Relaxed point defects in Nb2C (P-3m1)

Each is one defect in a periodic cell, named by the atoms that it adds and removes. Nearby atoms may have rearranged, and its site needn't be the most stable one. Unless it was free, the lattice is the bulk crystal's, which may come from another functional.

Cu in place of one Nb atom (C18CuNb35), relaxed in r2SCAN:
54
Lattice="-9.3998 0 0 4.6999 -8.1405 0 0 0 9.9658" pbc="T T T"
C -1.576 -8.135 0.008
C 1.576 -8.135 0.008
C 0 -5.434 0.014
C -7.827 -2.71 0.014
C -4.7 -2.724 0.008
C -1.573 -2.71 0.014
Nb -1.613 -6.325 1.248
Nb 1.613 -6.325 1.248
Nb -6.249 -3.661 1.248
Nb -3.151 -3.661 1.248
Nb -7.862 -0.868 1.248
Nb -4.7 -0.904 1.227
Nb -1.538 -0.868 1.248
Cu -4.7 -6.331 1.29
Nb 0 -3.618 1.26
Nb -3.146 -7.229 3.719
Nb 0 -7.223 3.725
Nb 3.146 -7.229 3.719
Nb -4.7 -4.537 3.719
Nb -1.567 -4.522 3.746
Nb 1.567 -4.522 3.746
Nb -6.277 -1.815 3.725
Nb -3.122 -1.815 3.725
Nb 0 -1.809 3.746
C -1.569 -8.139 4.966
C 1.569 -8.139 4.966
C -3.13 -5.425 4.984
C 0 -5.428 4.99
C 3.13 -5.425 4.984
C -4.7 -2.717 4.966
C -1.567 -2.713 4.99
C 1.567 -2.713 4.99
C 0 -0.004 4.984
Nb -4.7 -6.331 6.226
Nb -1.572 -6.335 6.227
Nb 1.572 -6.335 6.227
Nb -6.261 -3.621 6.227
Nb -3.139 -3.621 6.227
Nb 0 -3.618 6.241
Nb -7.833 -0.898 6.227
Nb -4.7 -0.904 6.219
Nb -1.567 -0.898 6.227
Nb -3.161 -7.22 8.748
Nb 0 -7.233 8.733
Nb 3.161 -7.22 8.748
Nb -4.7 -4.555 8.748
Nb -1.55 -4.513 8.706
Nb 1.55 -4.513 8.706
Nb -6.269 -1.81 8.733
Nb -3.131 -1.81 8.733
Nb 0 -1.828 8.706
C -3.09 -5.402 9.933
C 3.09 -5.402 9.933
C 0 -0.05 9.933

Cu in place of one C atom (C17CuNb36), relaxed in r2SCAN:
54
Lattice="-9.3998 0 0 4.6999 -8.1405 0 0 0 9.9658" pbc="T T T"
C -3.13 -5.421 0
C 0 -5.427 0.009
C 3.13 -5.421 0
C -1.57 -2.719 0
C 1.57 -2.719 0
C -6.26 0 0
C -3.14 0 0
Cu 0 0 0
Nb -1.578 -6.338 1.24
Nb 1.578 -6.338 1.24
Nb -6.259 -3.614 1.243
Nb -3.141 -3.614 1.243
Nb 0 -3.604 1.24
Nb -4.7 -0.913 1.243
Nb -4.7 -6.181 1.361
Nb -7.703 -0.98 1.361
Nb -1.697 -0.98 1.361
Nb -3.135 -7.237 3.743
Nb 0 -7.249 3.714
Nb 3.135 -7.237 3.743
Nb -1.578 -4.516 3.714
Nb 1.578 -4.516 3.714
Nb 0 -1.806 3.743
Nb -4.7 -4.508 3.76
Nb -6.254 -1.816 3.76
Nb -3.146 -1.816 3.76
C 0 -5.427 4.939
C -3.132 -5.425 4.983
C 3.132 -5.425 4.983
C -4.7 -2.713 5.027
C -1.568 -2.715 4.983
C 1.568 -2.715 4.983
C -6.265 0 4.983
C -3.135 0 4.983
C 0 0 4.983
Nb -4.7 -6.334 6.223
Nb -1.554 -6.324 6.206
Nb 1.554 -6.324 6.206
Nb 0 -3.632 6.206
Nb -7.835 -0.903 6.223
Nb -1.564 -0.903 6.223
Nb -6.278 -3.625 6.252
Nb -3.122 -3.625 6.252
Nb -4.7 -0.891 6.252
Nb -3.003 -7.161 8.605
Nb 3.003 -7.161 8.605
Nb 0 -1.959 8.605
Nb 0 -7.227 8.723
Nb -4.7 -4.536 8.726
Nb -1.559 -4.527 8.723
Nb 1.559 -4.527 8.723
Nb -6.278 -1.802 8.726
Nb -3.121 -1.802 8.726
C -4.7 -2.713 9.957

Rh in place of one C atom (C17Nb36Rh), relaxed in r2SCAN:
54
Lattice="-9.3998 0 0 4.6999 -8.1405 0 0 0 9.9658" pbc="T T T"
Rh -4.125 -7.809 0.373
Nb -1.653 -6.381 1.2
Nb 1.499 -6.343 1.23
Nb -0.044 -3.671 1.23
Nb -6.26 -3.615 1.226
Nb -3.127 -3.597 1.238
Nb -4.679 -0.91 1.237
Nb -1.548 -0.894 1.275
Nb -4.964 -5.934 1.478
Nb -7.621 -1.333 1.478
Nb -3.167 -7.256 3.7
Nb -0.003 -7.241 3.703
Nb -1.573 -4.523 3.703
Nb 1.602 -4.502 3.687
Nb 3.108 -7.239 3.762
Nb -4.681 -4.474 3.808
Nb -6.215 -1.817 3.808
Nb -3.136 -1.811 3.751
Nb -0.016 -1.83 3.762
C 0.018 -5.417 4.928
C -1.587 -8.13 4.959
C -3.134 -5.451 4.959
C 3.13 -5.426 4.994
C -1.578 -2.728 4.992
C 1.566 -2.717 4.994
C -3.152 -0.003 4.992
C -0.021 -0.012 4.971
C -4.678 -2.701 5.055
Nb -4.714 -6.349 6.203
Nb -1.539 -6.316 6.161
Nb 1.556 -6.329 6.22
Nb -0.003 -3.629 6.22
Nb -7.855 -0.908 6.203
Nb -1.58 -0.913 6.232
Nb -6.288 -3.631 6.255
Nb -3.126 -3.646 6.255
Nb -4.72 -0.885 6.255
Nb -2.94 -7.124 8.388
Nb 0.006 -7.251 8.712
Nb 3.123 -7.212 8.688
Nb -4.709 -4.524 8.724
Nb -1.577 -4.51 8.712
Nb 1.533 -4.542 8.707
Nb -6.272 -1.816 8.724
Nb -3.106 -1.793 8.723
Nb 0.015 -1.83 8.688
C -0.048 -5.455 9.945
C -3.191 -5.443 9.942
C 3.054 -5.421 9.889
C 1.531 -2.785 9.889
C -6.31 -0.041 9.942
C 1.588 -8.135 9.963
C -4.682 -2.703 9.952
C -1.551 -2.697 9.963

Si in place of one Nb atom (C18Nb35Si), relaxed in r2SCAN:
54
Lattice="-9.3998 0 0 4.6999 -8.1405 0 0 0 9.9658" pbc="T T T"
C -3.159 -5.442 0.048
C -0.004 -5.433 0.002
C -1.574 -2.714 0.002
C 1.561 -2.717 0.001
Nb -1.579 -6.346 1.245
Nb 1.613 -6.321 1.219
Nb -6.264 -3.669 1.222
Nb -3.152 -3.622 1.245
Nb -7.876 -0.877 1.222
Nb -4.703 -0.906 1.233
Nb -1.535 -0.87 1.219
Nb -0.008 -3.623 1.254
Si -4.382 -6.152 1.626
Nb -3.116 -7.239 3.744
Nb 0.007 -7.228 3.731
Nb 3.15 -7.226 3.703
Nb -4.694 -4.506 3.744
Nb -1.565 -4.522 3.738
Nb 1.569 -4.518 3.735
Nb -6.263 -1.807 3.729
Nb -3.123 -1.807 3.731
Nb 0.005 -1.81 3.735
C -4.693 -8.132 4.977
C -1.555 -8.138 4.982
C 1.582 -8.131 4.959
C -6.256 -5.425 4.977
C -3.135 -5.428 4.993
C 0.005 -5.429 4.982
C -7.826 -2.71 4.978
C -4.692 -2.705 4.982
C -1.566 -2.708 4.982
Nb -4.696 -6.329 6.228
Nb -1.563 -6.33 6.235
Nb 1.58 -6.331 6.217
Nb -6.261 -3.615 6.227
Nb -3.13 -3.615 6.235
Nb 0 -3.618 6.222
Nb -7.828 -0.901 6.227
Nb -4.688 -0.898 6.213
Nb -1.56 -0.893 6.217
Nb -3.175 -7.237 8.734
Nb -0.005 -7.239 8.721
Nb 3.158 -7.222 8.726
Nb -4.722 -4.558 8.734
Nb -1.59 -4.536 8.738
Nb 1.529 -4.515 8.691
Nb -6.273 -1.813 8.722
Nb -3.138 -1.811 8.721
Nb -0.013 -1.845 8.691
C 3.077 -5.404 9.911
C -0.008 -0.061 9.911
C 1.572 -8.137 9.96
C -4.709 -2.72 9.963
C -6.276 -0.005 9.963

Si in place of one C atom (C17Nb36Si), relaxed in r2SCAN:
54
Lattice="-9.3998 0 0 4.6999 -8.1405 0 0 0 9.9658" pbc="T T T"
C -3.124 -5.41 0
C 0 -5.427 0.004
C 3.124 -5.41 0
C -1.576 -2.73 0
C 1.576 -2.73 0
C -6.247 0 0
C -3.153 0 0
Si 0 0 0
Nb -1.565 -6.331 1.247
Nb 1.565 -6.331 1.247
Nb -6.262 -3.615 1.248
Nb -3.138 -3.615 1.248
Nb 0 -3.62 1.247
Nb -4.7 -0.91 1.248
Nb -4.7 -6.192 1.335
Nb -7.712 -0.974 1.335
Nb -1.687 -0.974 1.335
Nb -3.131 -7.234 3.746
Nb 0 -7.245 3.721
Nb 3.131 -7.234 3.746
Nb -1.574 -4.518 3.721
Nb 1.574 -4.518 3.721
Nb 0 -1.812 3.746
Nb -4.7 -4.512 3.757
Nb -6.258 -1.814 3.757
Nb -3.142 -1.814 3.757
C -3.131 -5.423 4.983
C 0 -5.427 4.956
C 3.131 -5.423 4.983
C -4.7 -2.713 5.01
C -1.569 -2.718 4.983
C 1.569 -2.718 4.983
C -6.262 0 4.983
C -3.138 0 4.983
C 0 0 4.983
Nb -4.7 -6.328 6.22
Nb -1.558 -6.326 6.209
Nb 1.558 -6.326 6.209
Nb -6.274 -3.622 6.245
Nb -3.126 -3.622 6.245
Nb 0 -3.628 6.209
Nb -7.831 -0.906 6.22
Nb -4.7 -0.896 6.245
Nb -1.569 -0.906 6.22
Nb -3.012 -7.166 8.631
Nb 3.012 -7.166 8.631
Nb 0 -1.949 8.631
Nb 0 -7.23 8.717
Nb -4.7 -4.521 8.719
Nb -1.562 -4.525 8.717
Nb 1.562 -4.525 8.717
Nb -6.265 -1.81 8.719
Nb -3.135 -1.81 8.719
C -4.7 -2.713 9.962

Ca in place of one Nb atom (C18CaNb35), relaxed in r2SCAN:
54
Lattice="-9.3998 0 0 4.6999 -8.1405 0 0 0 9.9658" pbc="T T T"
Nb -1.555 -6.324 1.231
Nb 1.566 -6.323 1.232
Nb -6.268 -3.612 1.232
Nb -3.121 -3.612 1.231
Nb -7.829 -0.909 1.232
Nb -4.695 -0.902 1.235
Nb -1.56 -0.91 1.232
Nb 0.005 -3.615 1.252
Ca -4.695 -6.329 1.423
Nb 0.004 -7.229 3.733
Nb -1.579 -4.53 3.719
Nb 1.588 -4.53 3.719
Nb -6.267 -1.809 3.733
Nb -3.125 -1.809 3.733
Nb 0.004 -1.787 3.719
Nb -3.086 -7.259 3.798
Nb 3.094 -7.258 3.799
Nb -4.696 -4.47 3.799
C -4.696 -8.135 5.01
C -6.26 -5.426 5.01
C -3.131 -5.426 5.01
C 0.004 -5.422 4.972
C -7.832 -2.713 4.972
C -4.696 -2.706 4.996
C -1.56 -2.713 4.972
C -6.258 0 4.996
C -3.134 0 4.996
Nb -4.696 -6.329 6.243
Nb -1.558 -6.323 6.238
Nb 1.566 -6.323 6.239
Nb -6.27 -3.615 6.239
Nb -3.121 -3.615 6.239
Nb 0.004 -3.616 6.195
Nb -7.832 -0.909 6.239
Nb -4.696 -0.902 6.231
Nb -1.559 -0.909 6.239
Nb -3.146 -7.223 8.731
Nb 0.005 -7.236 8.719
Nb 3.156 -7.223 8.732
Nb -4.695 -4.54 8.731
Nb -1.541 -4.508 8.69
Nb 1.551 -4.507 8.691
Nb -6.259 -1.805 8.719
Nb -3.13 -1.805 8.719
Nb 0.005 -1.831 8.691
C -3.054 -5.381 9.91
C 3.063 -5.381 9.911
C 0.005 -0.084 9.911
C -1.563 -8.137 9.965
C 1.573 -8.137 9.965
C 0.005 -5.427 9.958
C -7.826 -2.709 9.958
C -4.695 -2.712 9.965
C -1.564 -2.709 9.958

Ca in place of one C atom (C17CaNb36), relaxed in r2SCAN:
54
Lattice="-9.3998 0 0 4.6999 -8.1405 0 0 0 9.9658" pbc="T T T"
Ca -4.683 -8.133 0.959
Nb -1.591 -6.346 1.194
Nb 1.597 -6.344 1.194
Nb -6.249 -3.608 1.206
Nb -3.142 -3.606 1.206
Nb 0.004 -3.585 1.194
Nb -4.694 -0.918 1.206
Nb -2.008 -1.159 1.445
Nb -4.699 -5.802 1.456
Nb -7.372 -1.169 1.457
Nb 0.004 -7.251 3.687
Nb -3.128 -7.233 3.727
Nb 3.137 -7.233 3.727
Nb -1.578 -4.511 3.687
Nb 1.588 -4.51 3.687
Nb 0.005 -1.807 3.727
Nb -4.694 -4.471 3.792
Nb -6.219 -1.83 3.792
Nb -3.169 -1.83 3.788
C 0.005 -5.424 4.924
C -4.695 -8.138 4.953
C -1.559 -8.131 4.98
C 1.569 -8.132 4.979
C -3.122 -5.425 4.98
C 3.131 -5.425 4.98
C -1.558 -2.716 4.979
C 1.567 -2.716 4.981
C -4.693 -2.71 5.066
Nb -4.695 -6.34 6.203
Nb -1.559 -6.327 6.212
Nb 1.568 -6.327 6.212
Nb -6.286 -3.63 6.246
Nb -3.103 -3.629 6.246
Nb 0.005 -3.619 6.212
Nb -7.838 -0.896 6.203
Nb -4.695 -0.873 6.246
Nb -1.553 -0.897 6.203
Nb -3.064 -7.196 8.591
Nb 3.075 -7.2 8.598
Nb 0.002 -1.878 8.598
Nb 0.004 -7.235 8.713
Nb -4.697 -4.531 8.675
Nb -1.564 -4.52 8.713
Nb 1.57 -4.52 8.711
Nb -6.273 -1.802 8.675
Nb -3.123 -1.803 8.673
C -1.569 -8.11 9.884
C 1.575 -8.109 9.882
C -3.108 -5.444 9.884
C 3.113 -5.444 9.882
C -4.696 -2.711 9.911
C -1.536 -2.722 9.882
C 1.542 -2.722 9.882
C 0.003 -5.425 9.958

Pt in place of one Nb atom (C18Nb35Pt), relaxed in r2SCAN:
54
Lattice="-9.3998 0 0 4.6999 -8.1405 0 0 0 9.9658" pbc="T T T"
C -1.579 -8.133 0.005
C 1.579 -8.133 0.005
C 0 -5.432 0.014
C -7.829 -2.711 0.014
C -4.7 -2.728 0.005
C -1.571 -2.711 0.014
Nb -1.601 -6.324 1.246
Nb 1.601 -6.324 1.246
Nb -6.256 -3.652 1.246
Nb -3.144 -3.652 1.246
Nb -7.857 -0.878 1.246
Nb -4.7 -0.904 1.218
Nb -1.543 -0.878 1.246
Nb 0 -3.618 1.264
Pt -4.7 -6.331 1.353
Nb -3.149 -7.227 3.725
Nb 0 -7.227 3.72
Nb 3.149 -7.227 3.725
Nb -4.7 -4.541 3.725
Nb -1.563 -4.52 3.748
Nb 1.563 -4.52 3.748
Nb -6.274 -1.813 3.72
Nb -3.126 -1.813 3.72
Nb 0 -1.813 3.748
C -3.13 -5.425 4.981
C 0 -5.429 4.991
C 3.13 -5.425 4.981
C -7.832 -2.713 4.991
C -4.7 -2.713 4.965
C -1.568 -2.713 4.991
C -6.266 0 4.965
C -3.134 0 4.965
C 0 -0.004 4.981
Nb -4.7 -6.331 6.225
Nb -1.572 -6.336 6.226
Nb 1.572 -6.336 6.226
Nb -6.26 -3.621 6.226
Nb -3.14 -3.621 6.226
Nb 0 -3.618 6.243
Nb -7.832 -0.897 6.226
Nb -4.7 -0.904 6.214
Nb -1.568 -0.897 6.226
Nb -3.155 -7.223 8.743
Nb 0 -7.235 8.73
Nb 3.155 -7.223 8.743
Nb -4.7 -4.548 8.743
Nb -1.547 -4.511 8.705
Nb 1.547 -4.511 8.705
Nb -6.268 -1.81 8.73
Nb -3.132 -1.81 8.73
Nb 0 -1.832 8.705
C -3.081 -5.397 9.933
C 3.081 -5.397 9.933
C 0 -0.061 9.933

Pt in place of one C atom (C17Nb36Pt), relaxed in r2SCAN:
54
Lattice="-9.3998 0 0 4.6999 -8.1405 0 0 0 9.9658" pbc="T T T"
Nb -1.566 -6.331 1.197
Nb 1.574 -6.331 1.197
Nb -6.245 -3.606 1.215
Nb -3.146 -3.605 1.215
Nb 0.004 -3.612 1.197
Nb -4.695 -0.922 1.215
Pt -4.694 -8.137 1.326
Nb -4.696 -5.79 1.309
Nb -7.362 -1.172 1.308
Nb -2.027 -1.17 1.308
Nb -3.137 -7.238 3.721
Nb 0.005 -7.246 3.683
Nb 3.147 -7.238 3.721
Nb -1.573 -4.514 3.683
Nb 1.583 -4.513 3.683
Nb 0.005 -1.796 3.721
Nb -4.695 -4.477 3.786
Nb -6.224 -1.828 3.786
Nb -3.166 -1.828 3.785
C 0.005 -5.424 4.921
C -4.695 -8.138 4.971
C -1.571 -8.128 4.971
C 1.581 -8.128 4.97
C -3.125 -5.437 4.971
C 3.135 -5.437 4.971
C -4.695 -2.711 5.045
C -1.549 -2.707 4.97
C 1.559 -2.707 4.971
Nb -4.695 -6.344 6.214
Nb -1.556 -6.326 6.203
Nb 1.567 -6.326 6.202
Nb -6.283 -3.628 6.222
Nb -3.106 -3.628 6.222
Nb 0.005 -3.621 6.202
Nb -7.842 -0.894 6.214
Nb -4.695 -0.876 6.222
Nb -1.548 -0.894 6.214
Nb -3.117 -7.227 8.72
Nb 0.004 -7.234 8.692
Nb 3.125 -7.226 8.718
Nb -4.696 -4.515 8.656
Nb -1.563 -4.52 8.692
Nb 1.571 -4.52 8.692
Nb -6.258 -1.81 8.656
Nb -3.134 -1.809 8.656
Nb 0.004 -1.821 8.718
C -1.534 -8.104 9.875
C 1.543 -8.104 9.876
C -3.086 -5.418 9.876
C 3.094 -5.418 9.876
C -1.547 -2.752 9.876
C 1.555 -2.753 9.875
C -4.696 -2.711 9.91
C 0.004 -5.425 9.952

Sc in place of one Nb atom (C18Nb35Sc), relaxed in r2SCAN:
54
Lattice="-9.3998 0 0 4.6999 -8.1405 0 0 0 9.9658" pbc="T T T"
C -4.7 -2.714 0
C -6.267 0 0
C -3.133 0 0
Nb -1.571 -6.33 1.239
Nb 1.571 -6.33 1.239
Nb -6.265 -3.623 1.239
Nb -3.134 -3.623 1.239
Nb 0 -3.618 1.25
Nb -7.837 -0.901 1.239
Nb -4.7 -0.904 1.243
Nb -1.563 -0.901 1.239
Sc -4.7 -6.331 1.307
Nb 0 -7.234 3.736
Nb -1.574 -4.527 3.727
Nb 1.574 -4.527 3.727
Nb -6.268 -1.81 3.736
Nb -3.132 -1.81 3.736
Nb 0 -1.8 3.727
Nb -3.117 -7.245 3.762
Nb 3.117 -7.245 3.762
Nb -4.7 -4.503 3.762
C -4.7 -8.139 4.996
C -6.265 -5.428 4.996
C -3.135 -5.428 4.996
C 0 -5.426 4.976
C -4.7 -2.712 4.988
C -1.566 -2.714 4.976
C 1.566 -2.714 4.976
C -6.266 -0.001 4.988
C -3.134 -0.001 4.988
Nb -4.7 -6.331 6.236
Nb -1.565 -6.329 6.233
Nb 1.565 -6.329 6.233
Nb -6.269 -3.618 6.233
Nb -3.13 -3.618 6.233
Nb 0 -3.618 6.21
Nb -7.834 -0.907 6.233
Nb -4.7 -0.904 6.231
Nb -1.566 -0.907 6.233
Nb -3.145 -7.229 8.725
Nb 0 -7.236 8.72
Nb 3.145 -7.229 8.725
Nb -4.7 -4.537 8.725
Nb -1.555 -4.516 8.705
Nb 1.555 -4.516 8.705
Nb -6.266 -1.809 8.72
Nb -3.134 -1.809 8.72
Nb 0 -1.822 8.705
C -3.096 -5.406 9.942
C 3.096 -5.406 9.942
C 0 -0.043 9.942
C 0 -5.428 9.964
C -7.832 -2.713 9.964
C -1.568 -2.713 9.964

Sc in place of one C atom (C17Nb36Sc), relaxed in r2SCAN:
54
Lattice="-9.3998 0 0 4.6999 -8.1405 0 0 0 9.9658" pbc="T T T"
C -4.696 -2.711 0.016
C -6.251 -5.39 0.09
C -3.14 -5.39 0.09
C 0.004 -5.424 0.075
C -7.794 -2.718 0.09
C -1.597 -2.718 0.091
C -6.239 -0.024 0.09
C -3.153 -0.024 0.09
Nb -4.695 -6.309 1.266
Nb -1.565 -6.331 1.313
Nb 1.574 -6.331 1.314
Nb -6.26 -3.614 1.277
Nb -3.131 -3.614 1.277
Nb 0.004 -3.612 1.314
Nb -7.812 -0.911 1.266
Nb -4.696 -0.904 1.277
Nb -1.579 -0.912 1.266
Nb 0.005 -7.254 3.744
Nb -1.58 -4.51 3.744
Nb 1.59 -4.509 3.744
Nb -3.135 -7.237 3.755
Nb 3.145 -7.237 3.755
Nb -4.695 -4.52 3.763
Nb -6.262 -1.806 3.763
Nb -3.128 -1.806 3.763
Nb 0.005 -1.799 3.756
C 0.005 -5.424 4.946
C -4.695 -8.138 5
C -6.259 -5.421 4.992
C -3.131 -5.422 4.992
C -7.825 -2.711 4.992
C -4.695 -2.711 5.041
C -1.565 -2.711 4.992
C -6.26 -0.001 4.992
C -3.13 -0.001 4.992
Nb -4.695 -6.327 6.238
Nb -1.529 -6.31 6.199
Nb 1.539 -6.31 6.199
Nb 0.005 -3.653 6.199
Nb -7.826 -0.903 6.238
Nb -1.564 -0.903 6.238
Nb -6.274 -3.623 6.282
Nb -3.116 -3.623 6.282
Nb -4.695 -0.887 6.282
Nb -2.721 -6.997 8.591
Nb 2.73 -6.998 8.591
Nb 0.004 -2.278 8.591
Sc -4.695 -8.138 8.779
Nb 0.004 -7.218 8.776
Nb -4.696 -4.544 8.774
Nb -1.549 -4.528 8.776
Nb 1.557 -4.528 8.776
Nb -6.283 -1.794 8.774
Nb -3.108 -1.794 8.774
